Relaxed structures: P63/mmc C(0001) on P63/m Sr3GaN3(0001)

9 cells of C(0001) on 1 of Sr3GaN3(0001), with [1-210] along [11-20]; the film is strained by +2.5% and +2.5% in the plane and +0.4% along its normal. The learned potential PET-MAD placed the film on the substrate, for up to three pairs of terminations. DFT then relaxed up to 6 Å on each side of the interface, with the rest of the substrate held and the rest of the film rigid, and the same atoms of each slab alone.

The interface (C72Ga9N27Sr27), relaxed in r2SCAN+rVV10:
135
Lattice="7.5487 0 0 -3.7743 6.5373 0 0 0 50.4" pbc="T T F"
Ga 3.77 2.177 7.467
N 2.725 0.563 7.631
N 5.687 2.08 7.634
Sr 0.81 2.263 7.616
N 2.894 3.886 7.634
Sr -2.224 4.703 7.618
Sr 1.408 6.108 7.615
N 0.778 2.618 10.241
Ga -0.002 4.359 10.231
N -1.901 4.553 10.241
N 1.117 5.906 10.242
Sr 2.437 0.483 10.266
Sr 5.912 1.869 10.267
Sr 2.974 4.186 10.267
N 2.675 0.616 12.958
N 5.677 2.008 12.958
Ga 3.774 2.179 12.958
Sr 0.797 2.339 12.958
N 2.971 3.913 12.958
Sr -2.147 4.678 12.958
Sr 1.35 6.058 12.958
Sr 2.424 0.479 15.659
Sr 5.922 1.86 15.659
N 0.804 2.625 15.659
Sr 2.977 4.199 15.659
Ga 0 4.358 15.659
N -1.903 4.529 15.659
N 1.099 5.921 15.659
N 2.675 0.616 18.359
N 5.677 2.008 18.359
Ga 3.774 2.179 18.359
Sr 0.797 2.339 18.359
N 2.971 3.913 18.359
Sr -2.147 4.678 18.359
Sr 1.35 6.058 18.359
Sr 2.424 0.479 21.06
Sr 5.922 1.86 21.06
N 0.804 2.625 21.06
Sr 2.977 4.199 21.06
Ga 0 4.358 21.06
N -1.903 4.529 21.06
N 1.099 5.921 21.06
N 2.675 0.616 23.76
N 5.677 2.008 23.76
Ga 3.774 2.179 23.76
Sr 0.797 2.339 23.76
N 2.971 3.913 23.76
Sr -2.147 4.678 23.76
Sr 1.35 6.058 23.76
Sr 2.438 0.478 26.461
Sr 5.912 1.871 26.462
N 0.787 2.617 26.484
Sr 2.967 4.183 26.461
Ga -0.002 4.357 26.507
N -1.903 4.543 26.485
N 1.11 5.91 26.484
N 2.727 0.579 29.047
N 5.677 2.071 29.048
N 2.908 3.878 29.046
Ga 3.771 2.176 29.159
Sr 0.811 2.267 29.169
Sr -2.219 4.695 29.162
Sr 1.395 6.104 29.168
C 1.16 0.69 32.445
C 6.19 0.688 32.444
C -0.098 1.414 32.441
C -0.098 2.867 32.438
C -1.36 3.594 32.444
C 1.16 3.592 32.441
C -1.357 5.046 32.439
C 1.159 5.047 32.437
C 3.677 5.045 32.445
C -2.617 5.773 32.442
C -0.097 5.775 32.442
C 2.418 5.774 32.441
C 3.677 0.69 32.46
C 2.418 1.417 32.46
C 4.931 1.414 32.461
C 2.419 2.865 32.459
C 4.931 2.868 32.46
C 3.677 3.592 32.46
C -0.094 1.394 35.822
C 2.422 1.394 35.825
C 4.939 1.394 35.825
C 1.164 2.12 35.823
C 3.68 2.12 35.825
C 6.197 2.12 35.823
C -1.352 3.573 35.823
C 1.165 3.573 35.822
C 3.681 3.573 35.824
C -0.094 4.299 35.822
C 2.423 4.299 35.823
C 4.939 4.299 35.823
C -2.61 5.752 35.822
C -0.094 5.752 35.822
C 2.423 5.752 35.822
C -1.352 6.478 35.823
C 1.164 6.478 35.823
C 3.68 6.478 35.821
C 1.178 0.659 39.192
C 3.694 0.659 39.192
C 6.21 0.659 39.192
C -0.08 1.386 39.192
C 2.436 1.386 39.192
C 4.952 1.386 39.192
C -0.08 2.838 39.192
C 2.436 2.838 39.192
C 4.952 2.838 39.192
C -1.339 3.565 39.192
C 1.178 3.565 39.192
C 3.694 3.565 39.192
C -1.338 5.018 39.192
C 1.178 5.018 39.192
C 3.694 5.018 39.192
C -2.597 5.745 39.192
C -0.08 5.745 39.192
C 2.436 5.745 39.192
C -0.086 1.373 42.745
C 2.43 1.373 42.745
C 4.946 1.373 42.745
C 1.172 2.1 42.746
C 3.688 2.1 42.746
C 6.204 2.1 42.746
C -1.344 3.553 42.745
C 1.172 3.553 42.745
C 3.688 3.553 42.745
C -0.086 4.279 42.746
C 2.43 4.279 42.746
C 4.946 4.279 42.746
C -2.603 5.732 42.745
C -0.086 5.732 42.745
C 2.43 5.732 42.745
C -1.344 6.458 42.746
C 1.172 6.458 42.746
C 3.688 6.458 42.746

The strained slab of P63/mmc C(0001) alone (C72), relaxed in r2SCAN+rVV10:
72
Lattice="7.5487 0 0 -3.7743 6.5373 0 0 0 24" pbc="T T F"
C 1.092 0.659 6.747
C 3.608 0.659 6.749
C 6.124 0.659 6.746
C -0.166 1.385 6.746
C 2.35 1.386 6.748
C 4.866 1.385 6.747
C -0.167 2.838 6.746
C 2.35 2.839 6.747
C 4.866 2.838 6.746
C -1.425 3.565 6.746
C 1.091 3.565 6.747
C 3.608 3.565 6.746
C -1.424 5.018 6.748
C 1.092 5.017 6.746
C 3.609 5.017 6.746
C -2.682 5.744 6.748
C -0.167 5.744 6.747
C 2.35 5.744 6.746
C -0.144 1.393 10.249
C 1.114 2.119 10.249
C 3.63 2.119 10.249
C 6.146 2.12 10.249
C 1.114 3.572 10.249
C 3.63 3.572 10.25
C -0.144 4.299 10.25
C 2.372 4.298 10.248
C 4.889 4.298 10.248
C -2.661 5.751 10.25
C 3.63 6.478 10.249
C 2.372 1.393 10.25
C 4.888 1.393 10.252
C -1.403 3.572 10.25
C -0.144 5.752 10.252
C 2.372 5.751 10.25
C -1.401 6.478 10.25
C 1.114 6.477 10.25
C 1.146 0.67 13.756
C 3.662 0.67 13.756
C 6.178 0.67 13.756
C -0.113 1.397 13.757
C 2.404 1.397 13.757
C 4.92 1.397 13.757
C -0.112 2.849 13.756
C 2.404 2.849 13.756
C 4.92 2.849 13.756
C -1.371 3.576 13.757
C 1.145 3.576 13.757
C 3.662 3.576 13.757
C -1.37 5.028 13.756
C 1.146 5.028 13.756
C 3.662 5.028 13.756
C -2.629 5.755 13.757
C -0.113 5.755 13.757
C 2.404 5.755 13.757
C -0.118 1.384 17.31
C 2.398 1.384 17.31
C 4.914 1.384 17.31
C 1.14 2.11 17.31
C 3.656 2.11 17.31
C 6.172 2.11 17.31
C -1.377 3.563 17.31
C 1.14 3.563 17.31
C 3.656 3.563 17.31
C -0.118 4.289 17.31
C 2.398 4.289 17.31
C 4.914 4.289 17.31
C -2.635 5.742 17.31
C -0.118 5.742 17.31
C 2.398 5.742 17.31
C -1.377 6.468 17.31
C 1.14 6.468 17.31
C 3.656 6.468 17.31
